Relaxed structures: Ge/Si on Si0.75Ge0.25(110)

Each layer is strained to the substrate's lattice, and an alloy is one quasirandom cell.

A superlattice of the two layers (Ge16Si16), relaxed in r2SCAN:
32
Lattice="3.8792 0 0 0 5.486 0 0 0 31.5213" pbc="T T T"
Ge 0 0.032 0.983
Ge 1.94 4.083 0.983
Ge 0 1.349 3.03
Ge 1.94 2.766 3.03
Ge 0 0.02 5.066
Ge 1.94 4.094 5.066
Ge 0 1.352 7.099
Ge 1.94 2.763 7.099
Ge 0 0.02 9.133
Ge 1.94 4.095 9.133
Ge 0 1.352 11.166
Ge 1.94 2.763 11.166
Ge 0 0.022 13.201
Ge 1.94 4.092 13.201
Ge 0 1.34 15.247
Ge 1.94 2.774 15.247
Si 1.94 4.134 17.213
Si 0 5.467 17.213
Si 0 1.381 19.103
Si 1.94 2.734 19.103
Si 1.94 4.12 21.009
Si 0 5.48 21.009
Si 0 1.377 22.919
Si 1.94 2.738 22.919
Si 1.94 4.12 24.829
Si 0 5.481 24.829
Si 0 1.377 26.739
Si 1.94 2.737 26.739
Si 1.94 4.123 28.646
Si 0 5.477 28.646
Si 0 1.391 30.536
Si 1.94 2.724 30.536
